Relaxed structures: GaSb/GaAs0.25Sb0.75 on GaAs0.25Sb0.75(001)

Each layer is strained to the substrate's lattice, and an alloy is one quasirandom cell.

Bulk GaSb, strained in its (001) plane (GaSb), relaxed in r2SCAN+rVV10:
{"group": "I-4m2", "cell": {"a": 4.239, "c": 6.209}, "sites": [["Ga", "2d", 0, 0.5, 0.75], ["Sb", "2b", 0, 0, 0.5]]}

A superlattice of the two layers (6 As, 48 Ga and 42 Sb atoms), relaxed in r2SCAN:
96
Lattice="8.4782 0 0 0 8.4782 0 0 0 36.6093" pbc="T T T"
Ga 0.004 0.084 0.725
Ga 0.032 4.151 0.681
Ga 4.208 4.25 0.77
Ga 4.239 8.466 0.82
Sb 2.097 0.011 2.322
Sb 6.384 0.013 2.315
Sb 2.097 4.226 2.315
Sb 6.38 4.229 2.256
Ga 6.388 6.345 3.829
Ga 2.118 2.119 3.879
Ga 6.36 2.136 3.853
Ga 2.09 6.357 3.851
Sb 4.245 2.124 5.412
Sb 8.472 2.124 5.418
Sb 4.244 6.354 5.37
Sb 8.473 6.354 5.425
Ga 4.242 8.468 6.945
Ga 8.474 0.002 6.966
Ga 4.24 4.249 6.952
Ga 8.477 4.237 6.972
Sb 2.124 4.241 8.511
Sb 6.354 4.241 8.512
Sb 2.123 8.476 8.51
Sb 6.354 8.476 8.512
Ga 2.122 2.122 10.066
Ga 6.357 2.12 10.062
Ga 2.12 6.356 10.066
Ga 6.358 6.358 10.062
Sb 4.243 2.125 11.617
Sb 8.474 2.124 11.619
Sb 4.243 6.354 11.614
Sb 8.474 6.353 11.614
Ga 4.239 -0.001 13.153
Ga 4.254 4.24 13.175
Ga 8.464 4.243 13.183
Ga 0 8.474 13.161
Sb 2.125 4.243 14.707
Sb 2.124 8.474 14.702
Sb 6.353 8.475 14.707
Sb 6.354 4.243 14.765
Ga 2.119 2.119 16.242
Ga 6.356 2.089 16.287
Ga 2.137 6.36 16.258
Ga 6.344 6.391 16.303
Sb 0.021 2.097 17.81
Sb 4.215 2.095 17.817
Sb 0.023 6.385 17.804
Sb 4.218 6.382 17.864
Ga 0.004 4.247 19.304
Ga 4.133 0.025 19.447
Ga 4.234 4.216 19.353
Ga 0.098 8.474 19.402
As 2.092 0.019 20.887
Sb 6.377 0.013 20.871
Sb 2.096 4.235 20.87
Sb 6.382 4.224 20.868
Ga 2.109 6.458 22.311
Ga 2.026 2.039 22.361
Ga 6.464 2.114 22.438
Ga 6.361 6.36 22.385
Sb 4.229 2.105 23.842
As 0.02 2.101 23.852
Sb 0.013 6.372 23.9
Sb 4.22 6.374 23.895
Ga 0.002 0.12 25.342
Ga 0.017 4.116 25.322
Ga 4.24 0.031 25.42
Ga 4.225 4.209 25.399
Sb 2.104 0.054 26.922
Sb 6.377 0.055 26.922
Sb 2.104 4.179 26.922
Sb 6.376 4.185 26.921
Ga 2.103 6.356 28.367
Ga 6.375 6.372 28.39
Ga 2.119 2.116 28.555
Ga 6.357 2.103 28.571
As 0.015 2.101 29.92
As 4.221 2.102 29.923
Sb 0.015 6.372 29.924
Sb 4.224 6.369 29.92
Ga 0.003 4.132 31.316
Ga 4.234 4.118 31.342
Ga 0.085 0.103 31.395
Ga 4.149 0.116 31.413
As 2.101 0.072 32.852
Sb 6.371 0.059 32.87
Sb 2.102 4.196 32.868
Sb 6.374 4.176 32.871
Ga 2.113 6.475 34.23
Ga 6.358 6.361 34.323
Ga 2.034 2.034 34.395
Ga 6.461 2.112 34.494
Sb 0.022 6.379 35.829
Sb 4.213 6.383 35.833
As 0.031 2.095 35.885
Sb 4.223 2.097 35.893
